Relaxed structures: P3121 BeF2(10-10) on I-42d CuInS2(101)

3 cells of BeF2(10-10) on 2 of CuInS2(101), with [1-213] along [11-1]; the film is strained by −1.2% and −2.2% in the plane and +1.2% along its normal. The learned potential PET-MAD placed the film on the substrate, for up to three pairs of terminations. DFT then relaxed up to 6 Å on each side of the interface, with the rest of the substrate held and the rest of the film rigid, and the same atoms of each slab alone.

The interface (45 Be, 20 Cu, 90 F, 20 In and 40 S atoms), relaxed in r2SCAN+rVV10:
215
Lattice="-2.7485 6.1944 0 -8.2456 -6.1944 0 0 0 57.6" pbc="T T F"
S -6.781 -4.136 6.604
S -4.032 2.058 6.604
Cu -8.252 -5.532 7.241
Cu -5.503 0.663 7.241
Cu -7.936 -2.775 7.892
Cu -5.187 3.42 7.892
S -7.004 -0.626 8.071
S -1.507 -0.626 8.071
In -8.35 1.441 8.652
In -2.853 1.441 8.652
S -9.519 -2.957 9.436
S -4.022 -2.957 9.436
In -5.496 -1.04 10.02
In -2.747 5.154 10.02
S -9.6 0.859 10.759
S -4.103 0.859 10.759
Cu -8.233 -3.565 11.242
Cu -5.484 2.629 11.242
S -7.031 -1.709 11.854
S -4.282 4.486 11.854
Cu -8.246 0.145 12.47
Cu -2.748 0.145 12.47
S -6.871 1.927 12.943
S -1.374 1.927 12.943
In -5.497 -2.343 13.701
In -2.748 3.852 13.701
S -9.46 -0.489 14.317
S -3.963 -0.489 14.317
In -8.246 -4.83 14.933
In -5.497 1.364 14.933
S -6.871 -2.906 15.692
S -4.123 3.289 15.692
Cu -8.246 -1.123 16.165
Cu -2.748 -1.123 16.165
S -7.031 0.73 16.78
S -1.534 0.73 16.78
Cu -5.497 -3.61 17.396
Cu -2.748 2.584 17.396
S -9.62 -1.828 17.869
S -4.123 -1.828 17.869
In -8.246 -6.098 18.628
In -5.497 0.097 18.628
S -6.712 -4.244 19.244
S -3.963 1.95 19.244
In -8.246 -2.391 19.859
In -5.497 3.803 19.859
S -6.871 -0.467 20.618
S -1.374 -0.467 20.618
Cu -8.246 1.316 21.091
Cu -2.748 1.316 21.091
S -4.282 -3.025 21.707
S -1.534 3.17 21.707
Cu -5.497 -1.171 22.322
Cu -2.748 5.023 22.322
S -9.62 0.611 22.795
S -4.123 0.611 22.795
In -8.246 -3.659 23.554
In -5.497 2.536 23.554
S -6.712 -1.805 24.17
S -3.963 4.389 24.17
In -8.246 0.048 24.786
In -2.748 0.048 24.786
S -1.394 1.964 25.541
S -6.849 1.968 25.551
Cu -5.495 -2.451 26.005
Cu -2.739 3.77 26.019
S -4.287 -0.587 26.62
S -9.741 -0.597 26.665
Cu -8.384 -5.057 27.293
Cu -5.473 1.285 27.268
S -6.976 -3.235 27.59
S -4.125 3.118 27.747
In -8.049 -1.157 28.422
In -2.788 -1.157 28.522
S -1.227 0.6 29.235
S -6.602 0.665 29.157
In -5.583 -3.898 29.486
In -2.442 2.715 29.488
S -4.592 -1.772 30.117
S -9.133 -1.88 30.514
F -6.761 -4.978 30.999
F -3.764 2.262 31.079
Be -9.3 -0.065 31.816
Be -4.402 -1.444 32.148
F -3.955 0.066 32.264
Be -3.371 1.531 32.36
F -7.941 0.136 32.572
F -1.824 1.878 32.63
F -3.247 -2.181 32.846
F -5.705 -2.024 32.839
F -10.338 -0.445 32.905
F -8.135 -2.635 33.494
F -4.048 2.119 33.582
Be -9.224 -3.719 33.819
F -1.672 -0.535 33.797
Be -6.728 -2.169 34.026
Be -7.434 0.47 34.001
F -6.444 1.649 34.008
Be -2.793 -1.499 34.152
Be -0.223 -0.161 34.162
F -8.419 -4.86 34.466
F -6.777 -0.756 34.621
Be -5.126 2.15 34.651
F -3.987 -0.77 34.814
F -1.956 2.986 34.909
F -8.577 0.808 34.967
F -5.135 3.611 35.133
F -6.338 -3.035 35.256
F -2.642 5.291 35.47
F -4.712 1.345 35.882
Be -5.831 -4.273 36.034
Be -4.009 0.012 36.137
Be -2.091 3.984 36.072
F -8.924 -1.888 36.601
F -2.548 0.234 36.59
F -7.177 2.282 36.604
F -6.646 -4.807 37.24
F -4.814 -0.677 37.24
F -2.981 3.452 37.24
F -7.253 -0.408 37.757
F -0.84 1.657 37.757
F -5.421 3.721 37.757
Be -8.289 -1.526 37.943
Be -1.876 0.539 37.943
Be -6.457 2.603 37.943
Be -7.658 -4.281 38.286
Be -5.826 -0.152 38.286
Be -3.993 3.978 38.286
F -7.532 -2.762 38.478
F -1.119 -0.698 38.478
F -5.7 1.367 38.478
F -4.778 -3.176 38.98
F -9.359 -1.111 38.98
F -2.946 0.954 38.98
F -7.399 -4.985 39.632
F -5.567 -0.855 39.632
F -3.735 3.274 39.632
Be -4.89 -2.154 40.13
Be -9.47 -0.089 40.13
Be -3.057 1.976 40.13
F -3.468 -1.816 40.633
F -8.049 0.249 40.633
F -1.636 2.314 40.633
F -5.73 -2.742 41.282
F -10.311 -0.677 41.282
F -3.897 1.387 41.282
F -8.169 -2.473 41.799
F -1.756 -0.408 41.799
F -6.337 1.657 41.799
Be -9.206 -3.591 41.985
Be -2.792 -1.526 41.985
Be -7.373 0.539 41.985
Be -6.742 -2.217 42.328
Be -0.329 -0.152 42.328
Be -4.91 1.913 42.328
F -8.448 -4.827 42.52
F -6.616 -0.697 42.52
F -4.784 3.432 42.52
F -3.862 -1.111 43.022
F -8.443 0.954 43.022
F -2.03 3.018 43.022
F -6.483 -2.92 43.674
F -4.651 1.21 43.674
F -2.818 5.339 43.674
Be -5.806 -4.218 44.172
Be -3.973 -0.089 44.172
Be -2.141 4.041 44.172
F -8.965 -1.816 44.675
F -2.552 0.249 44.675
F -7.133 2.314 44.675
F -6.646 -4.807 45.324
F -4.814 -0.677 45.324
F -2.981 3.452 45.324
F -7.253 -0.408 45.841
F -0.84 1.657 45.841
F -5.421 3.721 45.841
Be -8.3 -1.523 46.031
Be -1.886 0.542 46.031
Be -6.467 2.607 46.031
Be -7.65 -4.276 46.369
Be -5.818 -0.147 46.369
Be -3.986 3.983 46.369
F -7.534 -2.754 46.572
F -1.121 -0.689 46.572
F -5.702 1.376 46.572
F -4.82 -3.2 47.05
F -9.401 -1.135 47.05
F -2.988 0.93 47.05
F -7.342 -4.979 47.707
F -5.509 -0.849 47.707
F -3.677 3.281 47.707
Be -4.92 -2.185 48.214
Be -9.5 -0.12 48.214
Be -3.087 1.945 48.214
F -3.521 -2.061 48.81
F -8.102 0.004 48.81
F -1.689 2.069 48.81
F -5.913 -2.693 49.308
F -10.494 -0.628 49.308
F -4.08 1.436 49.308
F -8.32 -2.726 50.033
F -1.907 -0.661 50.033
F -6.487 1.404 50.033
Be -6.983 -2.134 50.17
Be -0.57 -0.069 50.17
Be -5.151 1.996 50.17
Be -3.135 -1.606 50.295
Be -7.716 0.459 50.295
Be -1.303 2.524 50.295
F -6.997 -0.846 50.893
F -0.584 1.219 50.893
F -5.165 3.284 50.893
F -4.248 -1.028 51.005
F -8.829 1.036 51.005
F -2.416 3.101 51.005

The strained slab of P3121 BeF2(10-10) alone (45 Be and 90 F atoms), relaxed in r2SCAN+rVV10:
135
Lattice="-2.7485 6.1944 0 -8.2456 -6.1944 0 0 0 33.6" pbc="T T F"
F -3.828 2.983 7.044
F -5.611 -0.831 7.282
F -7.414 -4.814 7.394
Be -3.172 2.181 7.98
Be -4.988 -1.82 8.051
Be -9.561 0.323 8.088
F -3.518 -1.861 8.395
F -8.093 0.221 8.402
F -1.724 2.293 8.394
F -10.357 -0.672 8.93
F -5.762 -2.771 8.958
F -3.93 1.301 8.974
F -8.213 -2.488 9.567
F -1.793 -0.432 9.557
F -6.366 1.638 9.586
Be -9.213 -3.64 9.71
Be -2.781 -1.593 9.72
Be -7.355 0.48 9.728
Be -6.767 -2.275 10.034
Be -0.352 -0.197 10.034
Be -4.915 1.846 10.04
F -8.421 -4.872 10.217
F -6.566 -0.754 10.22
F -4.713 3.371 10.185
F -3.83 -1.221 10.807
F -8.422 0.852 10.802
F -2.013 2.924 10.803
F -6.48 -2.998 11.363
F -4.635 1.135 11.376
F -2.806 5.267 11.355
Be -5.799 -4.275 11.914
Be -3.96 -0.15 11.916
Be -2.133 3.986 11.913
F -8.967 -1.841 12.432
F -2.548 0.216 12.432
F -7.135 2.287 12.431
F -6.646 -4.821 13.081
F -4.814 -0.691 13.081
F -2.982 3.439 13.081
F -7.254 -0.422 13.597
F -0.841 1.643 13.597
F -5.421 3.708 13.597
Be -8.29 -1.54 13.783
Be -1.877 0.525 13.783
Be -6.457 2.59 13.783
Be -7.659 -4.295 14.127
Be -5.826 -0.165 14.127
Be -3.994 3.964 14.127
F -7.533 -2.776 14.319
F -1.119 -0.711 14.319
F -5.7 1.354 14.319
F -4.779 -3.19 14.82
F -9.36 -1.125 14.82
F -2.946 0.94 14.82
F -7.4 -4.998 15.472
F -5.567 -0.869 15.472
F -3.735 3.261 15.472
Be -4.89 -2.167 15.97
Be -9.471 -0.102 15.97
Be -3.058 1.963 15.97
F -3.469 -1.829 16.474
F -8.05 0.236 16.474
F -1.636 2.3 16.474
F -5.73 -2.756 17.123
F -10.311 -0.691 17.123
F -3.898 1.374 17.123
F -8.17 -2.486 17.639
F -1.757 -0.422 17.639
F -6.338 1.643 17.639
Be -9.206 -3.604 17.825
Be -2.793 -1.54 17.825
Be -7.374 0.525 17.825
Be -6.742 -2.23 18.169
Be -0.329 -0.165 18.169
Be -4.91 1.899 18.169
F -8.449 -4.841 18.361
F -6.617 -0.711 18.361
F -4.784 3.419 18.361
F -3.862 -1.125 18.862
F -8.443 0.94 18.862
F -2.03 3.005 18.862
F -6.484 -2.934 19.514
F -4.651 1.196 19.514
F -2.819 5.326 19.514
Be -5.806 -4.232 20.012
Be -3.974 -0.102 20.012
Be -2.142 4.027 20.012
F -8.966 -1.829 20.516
F -2.553 0.236 20.516
F -7.133 2.3 20.516
F -6.646 -4.821 21.165
F -4.814 -0.691 21.165
F -2.982 3.439 21.165
F -7.254 -0.422 21.681
F -0.841 1.643 21.681
F -5.421 3.708 21.681
Be -8.3 -1.536 21.871
Be -1.887 0.529 21.871
Be -6.468 2.594 21.871
Be -7.651 -4.29 22.21
Be -5.818 -0.16 22.21
Be -3.986 3.969 22.21
F -7.535 -2.767 22.413
F -1.121 -0.703 22.413
F -5.702 1.362 22.413
F -4.821 -3.213 22.891
F -9.402 -1.148 22.891
F -2.989 0.916 22.891
F -7.342 -4.992 23.547
F -5.51 -0.863 23.547
F -3.678 3.267 23.547
Be -4.92 -2.198 24.055
Be -9.501 -0.134 24.055
Be -3.088 1.931 24.055
F -3.522 -2.074 24.651
F -8.103 -0.009 24.651
F -1.689 2.055 24.651
F -5.913 -2.707 25.148
F -10.494 -0.642 25.148
F -4.081 1.423 25.148
F -8.32 -2.739 25.874
F -1.907 -0.674 25.874
F -6.488 1.39 25.874
Be -6.983 -2.147 26.011
Be -0.57 -0.082 26.011
Be -5.151 1.982 26.011
Be -3.136 -1.619 26.135
Be -7.717 0.446 26.135
Be -1.303 2.511 26.135
F -6.997 -0.859 26.734
F -0.584 1.205 26.734
F -5.165 3.27 26.734
F -4.249 -1.042 26.845
F -8.829 1.023 26.845
F -2.416 3.088 26.845

The interface (45 Be, 20 Cu, 90 F, 20 In and 40 S atoms), relaxed in r2SCAN+rVV10:
215
Lattice="-2.7485 6.1944 0 -8.2456 -6.1944 0 0 0 60.48" pbc="T T F"
S -6.781 -4.136 7.839
S -4.032 2.058 7.839
Cu -8.252 -5.532 8.476
Cu -5.503 0.663 8.476
Cu -7.936 -2.775 9.127
Cu -5.187 3.42 9.127
S -7.004 -0.626 9.306
S -1.507 -0.626 9.306
In -8.35 1.441 9.887
In -2.853 1.441 9.887
S -9.519 -2.957 10.67
S -4.022 -2.957 10.67
In -5.496 -1.04 11.255
In -2.747 5.154 11.255
S -9.6 0.859 11.994
S -4.103 0.859 11.994
Cu -8.233 -3.565 12.477
Cu -5.484 2.629 12.477
S -7.031 -1.709 13.088
S -4.282 4.486 13.088
Cu -8.246 0.145 13.704
Cu -2.748 0.145 13.704
S -6.871 1.927 14.177
S -1.374 1.927 14.177
In -5.497 -2.343 14.936
In -2.748 3.852 14.936
S -9.46 -0.489 15.552
S -3.963 -0.489 15.552
In -8.246 -4.83 16.168
In -5.497 1.364 16.168
S -6.871 -2.906 16.926
S -4.123 3.289 16.926
Cu -8.246 -1.123 17.399
Cu -2.748 -1.123 17.399
S -7.031 0.73 18.015
S -1.534 0.73 18.015
Cu -5.497 -3.61 18.631
Cu -2.748 2.584 18.631
S -9.62 -1.828 19.103
S -4.123 -1.828 19.103
In -8.246 -6.098 19.862
In -5.497 0.097 19.862
S -6.712 -4.244 20.478
S -3.963 1.95 20.478
In -8.246 -2.391 21.094
In -5.497 3.803 21.094
S -6.871 -0.467 21.853
S -1.374 -0.467 21.853
Cu -8.246 1.316 22.325
Cu -2.748 1.316 22.325
S -4.282 -3.025 22.941
S -1.534 3.17 22.941
Cu -5.497 -1.171 23.557
Cu -2.748 5.023 23.557
S -9.62 0.611 24.03
S -4.123 0.611 24.03
In -8.246 -3.659 24.789
In -5.497 2.536 24.789
S -6.712 -1.805 25.404
S -3.963 4.389 25.404
In -8.246 0.048 26.02
In -2.748 0.048 26.02
S -6.894 1.965 26.784
S -1.348 1.973 26.772
Cu -2.741 3.747 27.239
Cu -5.492 -2.421 27.256
S -9.76 -0.607 27.877
S -4.253 -0.586 27.888
Cu -8.134 -4.865 28.425
Cu -5.666 1.122 28.565
S -4.227 2.936 28.821
S -6.859 -3.029 29.008
In -2.515 -1.153 29.602
In -8.349 -1.184 29.86
S -1.019 0.639 30.274
S -6.812 0.648 30.501
In -2.696 2.311 30.614
In -5.205 -3.399 30.8
S -10.022 -1.881 31.57
S -3.873 -1.472 31.612
F -6.53 -2.808 32.384
F -3.894 1.769 32.359
F -9.899 0.629 33.001
F -1.493 -0.145 33.203
F -6.317 1.925 33.257
Be -2.596 -1.161 33.433
Be -9.382 -2.596 33.488
Be -4.755 2.224 33.516
Be -8.437 -5.527 33.71
F -9.031 -4.061 33.71
Be -6.703 -2.025 33.665
F -6.163 -0.528 33.726
F -8.185 -1.71 33.84
F -4.689 3.709 33.789
Be -6.943 0.726 33.877
F -2.213 3.962 34.514
F -3.515 -0.774 34.625
F -6.151 -2.779 34.871
F -7.947 1.035 34.914
F -4.493 1.499 34.859
F -8.238 -6.083 35.22
Be -3.792 0.359 35.642
Be -10.406 -1.24 35.694
Be -5.547 -3.87 35.755
F -2.474 0.876 36.245
F -8.955 -1.103 36.25
F -6.955 2.88 36.27
F -4.757 -0.054 36.798
F -2.971 4.269 36.83
F -6.526 -4.211 36.885
F -8.989 -3.867 37.376
F -7.157 0.264 37.422
F -2.612 -1.766 37.459
Be -8.213 -0.861 37.567
Be -1.782 1.213 37.578
Be -6.328 3.253 37.624
Be -7.555 -3.633 37.902
Be -5.704 0.501 37.908
F -7.41 -2.105 38.033
Be -3.917 4.695 37.955
F -5.537 2.021 38.127
F -1.023 0.01 38.184
F -4.689 -2.52 38.612
F -9.27 -0.456 38.612
F -2.856 1.609 38.612
F -7.31 -4.329 39.264
F -5.477 -0.2 39.264
F -3.645 3.93 39.264
Be -4.8 -1.498 39.762
Be -9.381 0.567 39.762
Be -2.968 2.632 39.762
F -3.379 -1.16 40.266
F -7.96 0.905 40.266
F -1.546 2.969 40.266
F -5.64 -2.087 40.915
F -10.221 -0.022 40.915
F -3.808 2.043 40.915
F -8.08 -1.817 41.431
F -1.667 0.247 41.431
F -6.248 2.312 41.431
Be -9.116 -2.935 41.617
Be -2.703 -0.871 41.617
Be -7.284 1.194 41.617
Be -6.652 -1.561 41.961
Be -0.239 0.504 41.961
Be -4.82 2.568 41.961
F -8.359 -4.171 42.153
F -6.526 -0.042 42.153
F -4.694 4.088 42.153
F -3.772 -0.456 42.654
F -8.353 1.609 42.654
F -1.94 3.674 42.654
F -6.393 -2.264 43.306
F -4.561 1.865 43.306
F -2.729 5.995 43.306
Be -5.716 -3.563 43.804
Be -10.297 -1.498 43.804
Be -3.884 0.567 43.804
F -4.295 -3.225 44.308
F -8.876 -1.16 44.308
F -2.463 0.905 44.308
F -6.556 -4.151 44.957
F -4.724 -0.022 44.957
F -2.892 4.108 44.957
F -8.996 -3.882 45.473
F -2.583 -1.817 45.473
F -7.164 0.247 45.473
Be -8.2 -0.871 45.659
Be -1.786 1.194 45.659
Be -6.367 3.259 45.659
Be -7.569 -3.626 46.003
Be -5.736 0.504 46.003
Be -3.904 4.633 46.003
F -7.443 -2.107 46.195
F -1.029 -0.042 46.195
F -5.61 2.023 46.195
F -4.689 -2.52 46.696
F -9.27 -0.456 46.696
F -2.856 1.609 46.696
F -7.324 -4.337 47.349
F -5.492 -0.208 47.349
F -3.66 3.922 47.349
Be -4.838 -1.514 47.855
Be -9.419 0.551 47.855
Be -3.005 2.616 47.855
F -3.433 -1.183 48.418
F -8.014 0.882 48.418
F -1.6 2.946 48.418
F -5.72 -2.126 48.967
F -10.301 -0.061 48.967
F -3.887 2.004 48.967
F -8.133 -1.819 49.592
F -1.72 0.246 49.592
F -6.301 2.31 49.592
Be -9.13 -2.982 49.752
Be -2.717 -0.918 49.752
Be -7.298 1.147 49.752
Be -6.68 -1.586 50.06
Be -0.266 0.479 50.06
Be -4.847 2.544 50.06
F -8.333 -4.204 50.229
F -6.5 -0.074 50.229
F -4.668 4.055 50.229
F -3.761 -0.504 50.831
F -8.341 1.561 50.831
F -1.928 3.626 50.831
F -6.348 -2.313 51.381
F -4.515 1.817 51.381
F -2.683 5.946 51.381
Be -5.408 -3.431 51.755
Be -9.989 -1.366 51.755
Be -3.575 0.699 51.755
F -8.912 -1.259 52.645
F -2.499 0.805 52.645
F -7.08 2.87 52.645

The strained slab of P3121 BeF2(10-10) alone (45 Be and 90 F atoms), relaxed in r2SCAN+rVV10:
135
Lattice="-2.7485 6.1944 0 -8.2456 -6.1944 0 0 0 33.6" pbc="T T F"
F -6.127 -2.945 6.655
F -1.438 -0.497 7.078
F -8.649 -2.673 7.196
F -5.647 1.326 7.286
F -2.927 2.167 7.321
F -9.809 -0.154 7.426
Be -7.1 -2.359 7.537
F -7.054 -0.728 7.666
Be -0.165 0.145 7.713
Be -6.936 0.722 7.843
Be -4.39 2.108 7.912
Be -1.467 2.663 7.89
F -4.914 3.533 8.074
Be -1.999 -1.198 8.327
F -0.645 1.435 8.331
F -7.788 1.432 8.854
F -3.292 -0.675 8.956
F -6.718 -2.79 9.075
F -1.887 3.332 9.2
F -3.374 5.311 9.243
F -4.388 1.533 9.35
Be -5.722 -3.682 9.821
Be -2.196 4.537 10.036
Be -3.72 0.346 10.051
F -4.456 -3 10.461
F -9.142 -0.939 10.471
F -2.393 0.828 10.62
F -6.52 -4.233 11.084
F -4.712 -0.127 11.144
F -2.912 4.051 11.292
F -7.175 0.212 11.618
F -8.963 -3.919 11.69
F -2.606 -1.792 11.685
Be -8.288 -0.845 11.779
Be -6.439 3.295 11.796
Be -1.747 1.186 11.946
Be -7.514 -3.658 12.146
F -7.471 -2.112 12.198
Be -5.745 0.465 12.163
F -5.653 2.01 12.216
Be -3.939 4.644 12.26
F -1.001 -0.046 12.493
F -4.695 -2.515 12.911
F -9.276 -0.451 12.911
F -2.863 1.614 12.911
F -7.316 -4.324 13.563
F -5.484 -0.195 13.563
F -3.651 3.935 13.563
Be -4.807 -1.493 14.061
Be -9.387 0.572 14.061
Be -2.974 2.637 14.061
F -3.385 -1.155 14.564
F -7.966 0.91 14.564
F -1.553 2.974 14.564
F -5.647 -2.082 15.213
F -10.227 -0.017 15.213
F -3.814 2.048 15.213
F -8.086 -1.812 15.73
F -1.673 0.252 15.73
F -6.254 2.317 15.73
Be -9.122 -2.93 15.916
Be -2.709 -0.866 15.916
Be -7.29 1.199 15.916
Be -6.659 -1.556 16.259
Be -0.246 0.509 16.259
Be -4.827 2.574 16.259
F -8.365 -4.166 16.451
F -6.533 -0.037 16.451
F -4.7 4.093 16.451
F -3.779 -0.451 16.953
F -8.36 1.614 16.953
F -1.947 3.679 16.953
F -6.4 -2.259 17.605
F -4.568 1.87 17.605
F -2.735 6 17.605
Be -5.723 -3.558 18.103
Be -10.304 -1.493 18.103
Be -3.89 0.572 18.103
F -4.301 -3.22 18.606
F -8.882 -1.155 18.606
F -2.469 0.91 18.606
F -6.563 -4.146 19.255
F -4.731 -0.017 19.255
F -2.898 4.113 19.255
F -9.003 -3.877 19.772
F -2.589 -1.812 19.772
F -7.17 0.252 19.772
Be -8.206 -0.866 19.958
Be -1.793 1.199 19.958
Be -6.374 3.264 19.958
Be -7.575 -3.621 20.302
Be -5.743 0.509 20.302
Be -3.91 4.638 20.302
F -7.449 -2.102 20.494
F -1.036 -0.037 20.494
F -5.617 2.028 20.494
F -4.695 -2.515 20.995
F -9.276 -0.451 20.995
F -2.863 1.614 20.995
F -7.331 -4.332 21.647
F -5.498 -0.203 21.647
F -3.666 3.927 21.647
Be -4.844 -1.509 22.154
Be -9.425 0.556 22.154
Be -3.012 2.62 22.154
F -3.439 -1.178 22.717
F -8.02 0.887 22.717
F -1.607 2.951 22.717
F -5.726 -2.121 23.266
F -10.307 -0.056 23.266
F -3.894 2.009 23.266
F -8.14 -1.814 23.89
F -1.726 0.251 23.89
F -6.307 2.315 23.89
Be -9.137 -2.977 24.051
Be -2.724 -0.913 24.051
Be -7.305 1.152 24.051
Be -6.686 -1.581 24.359
Be -0.273 0.484 24.359
Be -4.854 2.549 24.359
F -8.339 -4.199 24.528
F -6.507 -0.069 24.528
F -4.675 4.06 24.528
F -3.767 -0.499 25.129
F -8.348 1.566 25.129
F -1.935 3.631 25.129
F -6.354 -2.308 25.68
F -4.522 1.822 25.68
F -2.689 5.951 25.68
Be -5.414 -3.426 26.054
Be -9.995 -1.361 26.054
Be -3.582 0.704 26.054
F -8.919 -1.254 26.943
F -2.505 0.81 26.943
F -7.086 2.875 26.943

The interface (45 Be, 20 Cu, 90 F, 20 In and 40 S atoms), relaxed in r2SCAN+rVV10:
215
Lattice="-2.7485 6.1944 0 -8.2456 -6.1944 0 0 0 60.48" pbc="T T F"
S -6.893 -0.528 7.887
S -1.396 -0.528 7.887
S -9.383 -2.906 9.088
S -3.886 -2.906 9.088
In -7.856 1.217 9.171
In -2.358 1.217 9.171
In -5.48 -1.175 9.752
In -2.731 5.019 9.752
S -9.729 0.827 10.669
S -4.232 0.827 10.669
Cu -8.348 -3.522 11.027
Cu -5.6 2.673 11.027
S -7.009 -1.733 11.671
S -4.26 4.461 11.671
Cu -8.227 0.115 12.273
Cu -2.73 0.115 12.273
S -6.885 1.922 12.783
S -1.388 1.922 12.783
In -5.497 -2.343 13.531
In -2.748 3.852 13.531
S -9.46 -0.489 14.147
S -3.963 -0.489 14.147
In -8.246 -4.83 14.762
In -5.497 1.364 14.762
S -6.871 -2.906 15.521
S -4.123 3.289 15.521
Cu -8.246 -1.123 15.994
Cu -2.748 -1.123 15.994
S -7.031 0.73 16.61
S -1.534 0.73 16.61
Cu -5.497 -3.61 17.226
Cu -2.748 2.584 17.226
S -9.62 -1.828 17.698
S -4.123 -1.828 17.698
In -8.246 -6.098 18.457
In -5.497 0.097 18.457
S -6.712 -4.244 19.073
S -3.963 1.95 19.073
In -8.246 -2.391 19.689
In -5.497 3.803 19.689
S -6.871 -0.467 20.448
S -1.374 -0.467 20.448
Cu -8.246 1.316 20.92
Cu -2.748 1.316 20.92
S -4.282 -3.025 21.536
S -1.534 3.17 21.536
Cu -5.497 -1.171 22.152
Cu -2.748 5.023 22.152
S -9.62 0.611 22.625
S -4.123 0.611 22.625
In -8.246 -3.659 23.383
In -5.497 2.536 23.383
S -6.712 -1.805 23.999
S -3.963 4.389 23.999
In -8.246 0.048 24.615
In -2.748 0.048 24.615
S -6.871 1.973 25.374
S -1.374 1.973 25.374
Cu -5.497 -2.439 25.847
Cu -2.748 3.755 25.847
S -9.78 -0.586 26.462
S -4.282 -0.586 26.462
Cu -8.202 -4.893 27.051
Cu -5.509 1.256 27.074
S -4.135 3.045 27.521
S -6.811 -3.165 27.611
In -8.093 -1.13 28.221
In -2.841 -1.315 28.346
S -1.286 0.555 28.793
S -6.676 0.778 28.996
In -2.657 2.492 29.443
In -5.623 -3.742 29.781
S -9.561 -1.744 30.113
S -4.375 -1.587 30.357
Cu -2.806 6.074 30.481
Cu -5.189 0.536 30.717
Cu -5.319 3.725 31.106
Cu -8.161 -2.9 31.254
S -7.106 -4.751 31.494
S -3.869 2.202 31.557
F -1.397 -0.687 32.283
F -6.56 1.095 32.364
F -7.463 -1.918 32.984
F -3.704 -0.371 33.318
F -1.71 3.807 33.282
Be -2.741 2.679 33.41
Be -2.109 -0.127 33.465
Be -9.392 1.187 33.547
Be -6.78 1.831 33.618
F -1.998 1.381 33.707
F -6.273 3.379 33.7
F -5.52 -4.019 33.828
Be -8.633 -1.713 33.882
Be -4.325 -1.577 33.897
F -8.968 -0.21 34.014
F -7.808 -4.603 34.456
F -3.693 3.008 34.589
F -5.428 -1.315 34.843
F -1.81 -0.837 34.83
F -6.256 1.129 34.888
F -8.371 -2.333 35.311
Be -3.927 4.172 35.595
Be -7.767 -3.703 35.703
Be -5.7 -0.022 35.717
F -6.317 -3.56 36.237
F -4.324 0.435 36.241
F -2.591 4.634 36.212
F -8.587 -4.409 36.811
F -6.666 -0.398 36.847
F -4.892 3.758 36.752
F -4.538 -2.157 37.387
F -9.123 -0.093 37.361
F -2.739 1.998 37.421
Be -10.153 -1.22 37.549
Be -5.581 -3.289 37.551
Be -3.707 0.823 37.596
Be -3.086 -1.917 37.88
Be -7.688 0.146 37.882
Be -1.295 2.254 37.919
F -7.537 1.67 38.042
F -9.389 -2.43 38.138
F -2.921 -0.401 38.118
F -6.65 -2.885 38.581
F -4.817 1.244 38.581
F -2.985 5.374 38.581
F -7.438 -0.564 39.233
F -1.025 1.5 39.233
F -5.606 3.565 39.233
Be -6.761 -1.863 39.732
Be -0.348 0.202 39.732
Be -4.929 2.267 39.732
F -5.34 -1.525 40.235
F -9.921 0.54 40.235
F -3.508 2.605 40.235
F -7.601 -2.451 40.884
F -1.188 -0.386 40.884
F -5.769 1.678 40.884
F -3.628 -0.117 41.4
F -8.209 1.948 41.4
F -1.796 4.012 41.4
Be -4.664 -1.235 41.587
Be -9.245 0.829 41.587
Be -2.832 2.894 41.587
Be -8.613 -1.926 41.93
Be -2.2 0.139 41.93
Be -6.781 2.204 41.93
F -3.907 -2.471 42.122
F -8.488 -0.407 42.122
F -2.074 1.658 42.122
F -7.566 -4.95 42.624
F -5.734 -0.82 42.624
F -3.901 3.309 42.624
F -8.355 -2.629 43.275
F -1.941 -0.564 43.275
F -6.522 1.5 43.275
Be -7.677 -3.927 43.774
Be -5.845 0.202 43.774
Be -4.013 4.332 43.774
F -6.256 -3.59 44.277
F -4.424 0.54 44.277
F -2.591 4.67 44.277
F -8.518 -4.516 44.926
F -6.685 -0.387 44.926
F -4.853 3.743 44.926
F -4.544 -2.182 45.442
F -9.125 -0.117 45.442
F -2.712 1.948 45.442
Be -5.58 -3.3 45.629
Be -10.161 -1.235 45.629
Be -3.748 0.829 45.629
Be -3.116 -1.926 45.972
Be -7.697 0.139 45.972
Be -1.284 2.204 45.972
F -9.404 -2.471 46.164
F -2.99 -0.407 46.164
F -7.571 1.658 46.164
F -6.65 -2.885 46.666
F -4.817 1.244 46.666
F -2.985 5.374 46.666
F -7.453 -0.572 47.318
F -1.04 1.492 47.318
F -5.621 3.557 47.318
Be -6.799 -1.879 47.825
Be -0.386 0.186 47.825
Be -4.967 2.251 47.825
F -5.394 -1.548 48.388
F -9.975 0.517 48.388
F -3.562 2.582 48.388
F -7.681 -2.49 48.936
F -1.268 -0.425 48.936
F -5.848 1.639 48.936
F -3.681 -0.119 49.561
F -8.262 1.946 49.561
F -1.849 4.011 49.561
Be -4.678 -1.282 49.721
Be -9.259 0.783 49.721
Be -2.846 2.847 49.721
Be -8.641 -1.951 50.03
Be -2.228 0.114 50.03
Be -6.808 2.179 50.03
F -3.881 -2.504 50.199
F -8.462 -0.439 50.199
F -2.048 1.626 50.199
F -7.554 -4.998 50.8
F -5.722 -0.868 50.8
F -3.889 3.261 50.8
F -8.309 -2.678 51.35
F -1.895 -0.613 51.35
F -6.476 1.452 51.35
Be -7.369 -3.796 51.724
Be -5.537 0.334 51.724
Be -3.704 4.463 51.724
F -6.292 -3.689 52.614
F -4.46 0.441 52.614
F -2.628 4.57 52.614
